Relaxed structures from a DFT study of Ga on Al's site at the threading mixed (a+c) dislocation in AlN (P63mc)

They can include metastable forms and reference structures, such as a clean host or a free molecule. Learned potentials proposed many of the starting structures, and made any amorphous part.

The defect in the dipole's cell (Al335GaN336), relaxed in r2SCAN:
672
Lattice="18.421 -18.8895 1.8583 18.7425 18.8895 -2.6399 0 0 9.9566" pbc="T T T"
N 16.724 11.742 -1.456
N 22.899 11.656 -1.54
Al 27.487 7.235 -1.407
N 19.841 11.698 -1.414
Al 25.939 9.854 -1.267
N 21.573 14.377 -1.266
N 15.382 14.504 -1.264
Al 13.509 9.939 -1.161
N 18.501 14.421 -1.211
Al 24.435 7.209 -1.08
Al 26.068 4.579 -1.046
Al 15.114 7.204 -1.002
Al 22.877 9.872 -0.996
Al 24.466 12.521 -1.014
N 20.401 17.1 -0.953
Al 18.261 7.215 -0.883
Al 21.368 7.202 -0.91
Al 16.661 9.921 -0.934
Al 19.791 9.895 -0.885
Al 15.173 12.666 -0.895
N 17.321 17.159 -0.923
Al 27.893 2.027 -0.768
Al 16.835 4.516 -0.8
Al 19.957 4.519 -0.771
Al 23.035 4.52 -0.845
Al 18.314 12.602 -0.773
Al 21.414 12.57 -0.811
Al 24.845 1.849 -0.681
Al 34.506 1.001 -0.611
Al 31.411 1.257 -0.648
Al 18.679 1.82 -0.582
Al 21.766 1.819 -0.608
Al 20.09 15.286 -0.552
Al 29.599 -0.502 -0.532
Al 16.989 15.337 -0.546
Al 26.676 -0.815 -0.411
N 31.871 4.68 -0.297
Al 18.913 18.012 -0.246
Al 9.444 0.452 -0.07
Al 33.414 3.713 -0.082
N 7.095 4.408 -0.015
Al 6.556 0.776 0.061
Al 3.501 0.867 0.075
Al 13.18 -3.684 0.235
Al 28.778 -3.486 0.165
N 28.978 4.643 0.33
N 8.83 7.083 0.294
Al 5.431 3.534 0.392
N 10.394 9.875 0.428
N 10.375 4.264 0.477
N 27.437 7.25 0.472
Al 30.436 -6.119 0.626
N 8.723 -4.67 0.636
N 30.58 -4.224 0.597
Al 8.621 3.428 0.602
N 11.966 7.106 0.648
N 25.899 9.881 0.617
Al 11.768 -6.376 0.71
Al 30.55 3.881 0.736
Al 7.191 6.198 0.697
N 7.175 -7.278 0.795
N 26.052 4.558 0.835
N 24.414 7.211 0.807
N 13.533 9.915 0.754
Al 29.016 6.402 0.889
N 15.131 7.186 0.912
N 22.853 9.888 0.896
N 24.416 12.56 0.873
Al 10.257 -9.023 0.979
Al 10.277 -3.878 1.002
N 32.661 -1.572 0.976
N 13.679 4.408 0.962
N 23.042 4.509 1.048
Al 10.362 6.116 1.037
N 18.27 7.209 1.021
N 21.365 7.201 0.986
Al 27.472 9.006 1.043
N 16.668 9.926 0.976
N 19.783 9.905 1.015
N 15.167 12.671 1.01
N 27.936 1.952 1.115
N 16.855 4.493 1.108
N 19.973 4.506 1.129
N 18.296 12.62 1.13
N 21.379 12.597 1.085
Al 8.747 -6.418 1.206
N 5.829 -4.578 1.173
Al 32.248 -3.423 1.157
N 31.423 1.378 1.246
N 24.863 1.827 1.217
Al 11.938 8.961 1.184
N 29.554 -0.549 1.347
N 34.507 1.04 1.291
N 12.502 1.609 1.328
N 15.605 1.762 1.312
N 18.699 1.801 1.32
N 21.785 1.803 1.292
Al 25.982 6.346 1.309
Al 13.551 11.741 1.349
N 20.034 15.322 1.346
Al 27.622 3.744 1.391
Al 13.559 6.254 1.415
Al 24.41 8.984 1.374
N 16.932 15.36 1.355
N 7.799 -1.971 1.503
N 20.515 -0.907 1.524
N 23.591 -0.898 1.503
N 26.644 -0.828 1.479
Al 12.161 3.437 1.539
Al 22.928 6.306 1.544
Al 15.084 9.011 1.463
Al 22.915 11.651 1.549
N 4.734 -1.837 1.615
N 11.32 -1.334 1.633
N 14.351 -0.996 1.633
N 17.434 -0.918 1.564
Al 24.612 3.635 1.637
Al 16.717 6.312 1.598
Al 19.84 6.312 1.636
Al 18.225 9.013 1.589
Al 21.335 8.989 1.559
Al 16.702 11.729 1.619
N 22.324 -14.391 1.715
N 19.21 -14.337 1.735
Al 7.39 -3.752 1.734
N 19.233 -3.614 1.747
N 22.32 -3.617 1.717
Al 34.274 -0.795 1.652
Al 15.322 3.581 1.715
Al 21.547 3.612 1.749
Al 19.836 11.686 1.665
Al 15.261 14.477 1.741
N 18.863 18.052 1.652
N 25.422 -3.595 1.758
Al 31.318 -0.525 1.781
N 9.416 0.483 1.793
Al 18.45 3.613 1.773
N 33.387 3.786 1.787
Al 21.555 14.356 1.816
N 16.155 -14.267 1.895
N 20.931 -11.688 1.873
N 24.076 -11.743 1.927
N 22.543 -9.024 1.927
N 20.931 -6.318 1.867
N 24.051 -6.327 1.897
N 16.17 -3.634 1.861
Al 23.366 0.92 1.928
Al 26.463 1.003 1.863
Al 29.575 1.37 1.91
Al 18.462 14.394 1.851
Al 18.848 -17.975 1.967
N 17.835 -11.645 1.976
N 19.427 -8.993 1.956
N 25.684 -9.041 2.042
N 17.839 -6.309 1.958
Al 4.404 -3.645 1.992
N 6.564 0.816 1.95
Al 14.127 0.833 2.008
N 3.517 0.895 1.973
Al 17.195 0.898 1.987
Al 20.278 0.907 1.968
Al 33.04 2.002 2.045
N 16.341 -8.98 2.131
N 27.197 -6.289 2.055
N 13.153 -3.76 2.101
N 28.526 -3.458 2.052
Al 17.288 17.123 2.143
Al 20.371 17.074 2.121
Al 20.733 -15.298 2.223
N 14.777 -6.343 2.184
Al 19.01 -1.802 2.202
Al 22.088 -1.799 2.17
Al 25.173 -1.763 2.169
Al 28.245 -1.605 2.172
Al 11.175 0.521 2.178
Al 17.667 -15.253 2.308
N 14.768 -11.608 2.251
Al 15.944 -1.825 2.28
Al 9.488 -1.488 2.336
Al 6.349 -1.02 2.286
N 5.453 3.568 2.3
Al 22.471 -12.621 2.425
Al 17.733 -4.507 2.449
Al 20.797 -4.508 2.367
Al 23.894 -4.502 2.375
Al 12.899 -1.97 2.396
Al 3.25 -0.925 2.35
Al 19.373 -12.581 2.455
Al 20.978 -9.906 2.509
Al 24.096 -9.939 2.547
N 13.267 -8.975 2.45
Al 19.399 -7.202 2.52
Al 22.494 -7.217 2.483
N 30.39 -6.262 2.544
Al 27.006 -4.443 2.486
N 8.638 3.435 2.494
N 30.416 3.718 2.505
Al 16.318 -12.535 2.647
Al 17.898 -9.88 2.62
Al 25.626 -7.212 2.576
N 11.717 -6.345 2.589
N 7.216 6.214 2.607
N 11.725 -11.598 2.671
Al 27.235 -9.97 2.732
Al 16.342 -7.204 2.692
Al 14.717 -4.553 2.653
Al 8.195 1.592 2.653
Al 5.114 1.74 2.664
Al 2.032 1.8 2.673
Al 28.759 -7.183 2.83
Al 30.357 -4.319 2.809
N 10.149 -3.662 2.773
Al 31.962 4.61 2.816
N 28.957 6.364 2.769
Al 14.84 -9.856 2.882
N 10.206 -8.997 2.859
N 27.425 8.981 2.926
Al 13.296 -12.482 3.043
Al 13.297 -7.211 3.012
Al 7.097 4.368 3.049
N 10.416 6.118 2.961
N 8.691 -6.363 3.085
Al 11.706 -4.557 3.105
N 32.171 -3.43 3.076
N 11.967 8.954 3.106
N 25.929 6.314 3.195
Al 11.789 -9.856 3.268
N 27.523 3.674 3.256
N 13.585 6.241 3.326
N 24.373 8.967 3.263
N 13.568 11.759 3.254
N 12.142 3.447 3.431
Al 29.091 4.621 3.448
N 22.888 6.283 3.439
Al 8.797 7.07 3.358
N 15.099 9.014 3.376
N 22.899 11.656 3.438
Al 10.265 -7.251 3.453
N 34.226 -0.769 3.541
N 24.548 3.597 3.528
N 16.713 6.3 3.504
N 19.815 6.296 3.536
N 18.222 9.015 3.493
N 21.316 8.983 3.455
Al 10.344 9.861 3.509
N 16.712 11.752 3.529
N 7.288 -3.666 3.599
N 15.3 3.561 3.622
N 21.5 3.582 3.648
Al 10.417 4.291 3.562
Al 27.486 7.236 3.571
N 19.84 11.696 3.564
N 31.291 -0.54 3.655
N 18.416 3.589 3.677
Al 11.947 7.119 3.708
Al 25.939 9.855 3.711
N 21.577 14.375 3.71
N 15.369 14.529 3.68
Al 8.841 -4.627 3.755
N 23.317 0.883 3.83
N 26.414 0.965 3.766
N 29.531 1.321 3.799
Al 13.503 9.93 3.829
N 18.513 14.416 3.755
N 18.86 -17.947 3.868
Al 7.223 -7.26 3.893
N 4.335 -3.599 3.883
N 14.101 0.798 3.904
N 17.159 0.864 3.887
N 20.234 0.874 3.869
N 33.026 2.048 3.924
Al 26.066 4.582 3.931
Al 24.434 7.21 3.898
Al 32.619 -1.692 4.005
Al 13.655 4.452 4.023
Al 15.113 7.201 3.979
Al 16.657 9.924 4.044
Al 22.877 9.872 3.982
Al 24.466 12.521 3.964
N 20.403 17.1 4.023
N 20.748 -15.271 4.125
N 18.967 -1.836 4.101
N 22.046 -1.832 4.071
N 25.135 -1.797 4.074
N 28.208 -1.634 4.061
N 11.156 0.551 4.053
Al 23.033 4.523 4.134
Al 18.259 7.216 4.095
Al 21.367 7.203 4.069
Al 19.79 9.895 4.094
Al 15.147 12.672 4.073
N 17.325 17.165 4.054
N 17.669 -15.224 4.202
N 15.902 -1.864 4.176
N 9.43 -1.381 4.237
N 6.29 -0.964 4.188
N 3.194 -0.878 4.25
Al 27.888 2.031 4.202
Al 16.834 4.515 4.179
Al 19.955 4.52 4.207
Al 18.314 12.6 4.205
Al 21.414 12.57 4.167
N 22.481 -12.6 4.328
Al 5.841 -4.599 4.271
N 17.688 -4.536 4.342
N 20.76 -4.533 4.266
N 23.861 -4.526 4.282
N 12.879 -2.025 4.274
Al 31.404 1.24 4.315
Al 24.834 1.859 4.296
N 19.37 -12.563 4.351
N 20.97 -9.899 4.408
N 19.37 -7.212 4.416
N 22.478 -7.227 4.386
N 26.957 -4.481 4.38
Al 34.488 0.981 4.35
Al 12.503 1.676 4.399
Al 15.588 1.793 4.386
Al 18.676 1.82 4.396
Al 21.76 1.822 4.37
Al 17.047 15.34 4.434
Al 20.102 15.286 4.425
N 16.301 -12.512 4.533
N 17.875 -9.874 4.512
N 24.102 -9.935 4.455
N 25.619 -7.227 4.489
N 14.654 -4.589 4.536
Al 29.567 -0.487 4.46
N 8.144 1.657 4.544
Al 17.375 -17.036 4.593
N 16.298 -7.218 4.58
Al 7.745 -2.045 4.602
Al 17.416 -0.894 4.643
Al 20.491 -0.888 4.602
Al 23.564 -0.874 4.582
Al 26.615 -0.774 4.572
N 1.988 1.843 4.572
N 5.073 1.788 4.563
N 27.25 -9.987 4.651
N 28.732 -7.232 4.733
Al 4.702 -1.868 4.693
Al 11.29 -1.214 4.728
Al 14.337 -0.953 4.71
N 31.877 4.677 4.681
Al 18.925 18.016 4.733
Al 19.246 -14.373 4.818
Al 22.344 -14.421 4.79
N 14.8 -9.862 4.768
N 30.065 -4.447 4.849
Al 19.216 -3.596 4.827
Al 22.289 -3.599 4.796
Al 25.372 -3.565 4.843
Al 28.435 -3.418 4.822
N 13.252 -12.499 4.921
N 13.239 -7.238 4.895
Al 20.919 -6.307 4.945
Al 16.167 -3.608 4.947
Al 9.443 0.452 4.909
Al 33.415 3.702 4.894
Al 16.212 -14.31 4.987
Al 24.069 -11.756 4.996
Al 20.944 -11.702 4.952
Al 19.436 -8.992 5.038
Al 22.535 -9.023 5.002
Al 17.843 -6.297 5.042
Al 24.022 -6.311 4.968
N 11.621 -4.637 4.973
Al 6.555 0.777 5.039
N 7.096 4.411 4.965
Al 17.869 -11.66 5.063
N 11.741 -9.879 5.149
Al 25.66 -9.041 5.108
Al 27.14 -6.26 5.121
Al 3.498 0.867 5.052
Al 16.368 -8.979 5.221
Al 13.178 -3.684 5.213
Al 14.824 -11.63 5.345
N 10.206 -7.282 5.332
Al 14.798 -6.323 5.279
Al 30.299 -6.303 5.295
N 28.985 4.642 5.309
N 8.833 7.095 5.277
Al 5.431 3.535 5.371
N 10.393 9.911 5.427
Al 13.311 -8.987 5.545
N 10.377 4.269 5.457
N 27.439 7.249 5.451
N 8.723 -4.67 5.615
Al 8.622 3.431 5.582
N 11.966 7.12 5.626
N 25.899 9.88 5.595
Al 11.768 -6.376 5.689
Al 30.557 3.87 5.709
Al 7.193 6.203 5.678
N 13.515 9.973 5.745
Al 11.787 -11.626 5.769
N 7.175 -7.278 5.773
N 26.052 4.56 5.812
N 24.414 7.211 5.785
N 32.685 -1.501 5.925
N 13.678 4.413 5.94
Al 29.019 6.4 5.867
N 15.125 7.2 5.891
N 16.666 9.932 5.95
N 22.853 9.888 5.874
N 24.417 12.56 5.851
Al 10.257 -9.023 5.957
Al 10.276 -3.878 5.981
N 23.042 4.509 6.026
Al 10.364 6.123 6.016
N 18.269 7.211 5.999
N 21.365 7.201 5.964
Al 27.473 9.005 6.021
N 19.782 9.905 5.993
N 15.161 12.7 5.982
N 27.939 1.956 6.088
N 16.853 4.497 6.087
N 19.972 4.507 6.107
N 18.297 12.624 6.108
N 21.38 12.597 6.063
Al 8.747 -6.418 6.184
N 5.831 -4.578 6.151
N 31.426 1.405 6.211
N 24.863 1.83 6.196
Al 11.938 8.979 6.166
N 29.566 -0.523 6.332
N 34.512 1.065 6.259
N 12.502 1.611 6.306
N 15.605 1.763 6.29
N 18.699 1.802 6.298
N 21.785 1.804 6.271
Al 25.982 6.347 6.287
Al 13.508 11.833 6.334
N 20.049 15.323 6.323
N 16.983 15.366 6.332
Al 32.623 -3.24 6.406
Al 27.623 3.747 6.366
Al 13.557 6.261 6.394
Al 15.076 9.033 6.439
Al 24.41 8.984 6.352
N 17.33 -16.996 6.489
N 7.799 -1.971 6.481
N 17.434 -0.918 6.543
N 20.514 -0.906 6.503
N 23.588 -0.896 6.481
N 26.634 -0.809 6.464
Al 12.161 3.44 6.517
Al 22.928 6.307 6.523
Al 21.334 8.989 6.537
Al 22.916 11.651 6.527
N 4.735 -1.836 6.593
N 11.32 -1.333 6.611
N 14.351 -0.996 6.612
Al 34.311 -0.748 6.639
Al 24.612 3.638 6.617
Al 16.714 6.318 6.576
Al 19.838 6.313 6.614
Al 18.222 9.015 6.567
Al 16.697 11.73 6.591
Al 19.836 11.685 6.643
N 18.881 18.057 6.63
N 22.324 -14.39 6.694
N 19.208 -14.34 6.713
Al 7.391 -3.752 6.712
N 19.232 -3.614 6.727
N 22.319 -3.616 6.7
N 28.411 -3.382 6.743
Al 15.321 3.584 6.694
Al 21.547 3.613 6.728
N 20.931 -6.318 6.846
N 16.17 -3.635 6.84
N 25.418 -3.583 6.753
Al 31.327 -0.484 6.761
N 9.416 0.485 6.771
Al 18.449 3.615 6.752
N 33.388 3.793 6.766
Al 18.49 14.392 6.845
Al 21.564 14.354 6.797
Al 15.353 14.463 6.804
Al 18.841 -17.979 6.943
N 16.153 -14.272 6.872
N 20.931 -11.689 6.852
N 24.078 -11.739 6.906
N 19.427 -8.994 6.935
N 22.544 -9.023 6.906
N 17.838 -6.309 6.937
N 24.05 -6.321 6.875
Ga 30.054 -4.308 6.901
N 6.565 0.817 6.929
Al 20.278 0.908 6.947
Al 23.367 0.922 6.908
Al 26.467 1.017 6.851
Al 29.585 1.407 6.9
N 17.835 -11.646 6.954
N 25.689 -9.03 7.02
N 27.193 -6.244 7.038
Al 4.407 -3.646 6.97
Al 14.128 0.834 6.987
N 3.518 0.897 6.951
Al 17.195 0.898 6.966
Al 33.043 2.014 7.029
N 16.341 -8.981 7.11
N 13.152 -3.76 7.08
Al 28.255 -1.571 7.13
Al 17.313 17.131 7.132
Al 20.382 17.074 7.102
Al 20.732 -15.298 7.201
N 14.769 -11.609 7.229
N 14.777 -6.343 7.163
Al 19.01 -1.802 7.182
Al 22.089 -1.798 7.152
Al 25.173 -1.751 7.156
Al 11.175 0.522 7.156
Al 17.664 -15.259 7.284
N 30.355 -6.175 7.277
Al 20.798 -4.508 7.347
Al 15.944 -1.825 7.259
Al 9.489 -1.487 7.314
Al 6.35 -1.019 7.264
Al 3.254 -0.924 7.328
N 5.455 3.571 7.278
Al 19.373 -12.583 7.433
Al 22.472 -12.62 7.404
N 13.268 -8.975 7.429
Al 17.733 -4.507 7.428
Al 23.899 -4.499 7.362
Al 12.899 -1.97 7.374
Al 20.979 -9.905 7.487
Al 24.1 -9.933 7.526
Al 19.399 -7.202 7.499
Al 22.497 -7.215 7.462
Al 27.025 -4.404 7.494
N 8.639 3.438 7.473
N 30.413 3.709 7.481
Al 16.318 -12.538 7.625
N 11.727 -11.599 7.648
Al 17.898 -9.881 7.598
Al 25.633 -7.198 7.555
N 11.717 -6.345 7.567
Al 14.717 -4.553 7.631
Al 8.196 1.594 7.632
Al 5.115 1.742 7.642
N 7.223 6.224 7.586
Al 27.237 -9.953 7.722
Al 16.342 -7.205 7.67
Al 2.035 1.803 7.651
N 28.958 6.362 7.748
N 10.207 -8.998 7.838
Al 28.777 -7.118 7.805
N 10.149 -3.662 7.751
Al 31.958 4.609 7.794
Al 14.84 -9.857 7.86
N 10.42 6.124 7.938
N 27.425 8.98 7.904
Al 13.297 -12.485 8.021
Al 13.297 -7.211 7.99
Al 7.099 4.373 8.028
N 8.692 -6.364 8.063
Al 11.707 -4.557 8.083
N 11.981 8.959 8.08
Al 11.79 -9.857 8.246
N 32.395 -3.298 8.17
N 27.523 3.668 8.232
N 25.929 6.312 8.173
N 24.373 8.967 8.241
N 13.587 6.243 8.304
Al 8.807 7.085 8.335
N 15.105 9.018 8.347
N 13.574 11.793 8.261
Al 10.265 -7.251 8.431
N 12.142 3.449 8.409
Al 29.089 4.618 8.426
N 22.889 6.281 8.417
N 21.317 8.983 8.433
N 34.272 -0.727 8.526
N 24.551 3.591 8.508
Al 10.417 4.294 8.539
N 16.713 6.3 8.481
N 19.817 6.295 8.514
N 18.225 9.012 8.471
Al 10.39 9.914 8.476
N 7.291 -3.666 8.577
N 31.33 -0.504 8.626
N 15.301 3.562 8.6
N 21.502 3.58 8.627
Al 8.842 -4.628 8.733
N 18.418 3.588 8.655
Al 11.949 7.124 8.687
N 18.862 -17.943 8.845
N 20.238 0.873 8.848
N 23.325 0.879 8.809
N 26.433 0.949 8.753
N 29.539 1.325 8.788
Al 7.223 -7.261 8.871
N 4.34 -3.599 8.861
N 14.101 0.799 8.882
N 17.161 0.864 8.865
N 33.034 2.061 8.912
N 28.29 -1.707 9.032
Al 32.679 -1.605 9.043
N 11.157 0.551 9.03
Al 13.655 4.453 9.001
N 20.75 -15.269 9.103
N 18.974 -1.836 9.08
N 22.063 -1.833 9.052
N 25.169 -1.8 9.056
N 17.671 -15.218 9.179
Al 5.845 -4.6 9.25
N 20.78 -4.53 9.246
N 15.905 -1.864 9.155
N 9.432 -1.382 9.216
N 6.293 -0.964 9.166
N 3.201 -0.878 9.227
N 19.372 -12.56 9.33
N 22.485 -12.595 9.306
N 17.695 -4.536 9.321
N 23.921 -4.52 9.266
N 12.881 -2.025 9.252
N 20.975 -9.895 9.387
N 24.114 -9.925 9.433
N 19.377 -7.209 9.394
N 22.496 -7.219 9.366
N 27.175 -4.433 9.415
Al 12.504 1.677 9.377
Al 15.59 1.793 9.365
N 16.301 -12.51 9.511
N 17.878 -9.872 9.49
N 25.664 -7.204 9.468
N 14.656 -4.589 9.515
N 8.145 1.657 9.522
N 5.075 1.788 9.541
Al 17.382 -17.025 9.572
N 27.275 -9.954 9.635
N 16.3 -7.217 9.559
Al 7.747 -2.046 9.58
Al 17.421 -0.894 9.621
Al 20.501 -0.889 9.58
Al 23.587 -0.879 9.562
N 1.992 1.845 9.55
N 14.801 -9.862 9.746
N 28.877 -7.109 9.733
Al 4.706 -1.869 9.672
Al 11.292 -1.214 9.707
Al 14.339 -0.953 9.688
Al 19.248 -14.369 9.796
Al 22.346 -14.418 9.768
Al 19.226 -3.597 9.805
Al 22.32 -3.599 9.772
Al 25.465 -3.561 9.821
N 13.25 -12.5 9.899
Al 20.946 -11.699 9.93
N 13.24 -7.238 9.874
Al 20.929 -6.305 9.924
Al 24.048 -6.307 9.949
Al 16.171 -3.609 9.925
Al 16.213 -14.306 9.966
Al 17.871 -11.658 10.041
Al 24.074 -11.749 9.975
Al 19.439 -8.99 10.016
Al 22.542 -9.018 9.98
Al 17.846 -6.296 10.02
N 11.622 -4.636 9.951
N 11.741 -9.879 10.128
Al 25.674 -9.027 10.089
Al 27.212 -6.247 10.107
Al 16.369 -8.979 10.199
Al 14.823 -11.63 10.323
N 10.207 -7.282 10.31
Al 14.799 -6.323 10.257
Al 13.311 -8.987 10.523
Al 11.786 -11.626 10.748
N 17.341 -16.984 11.469
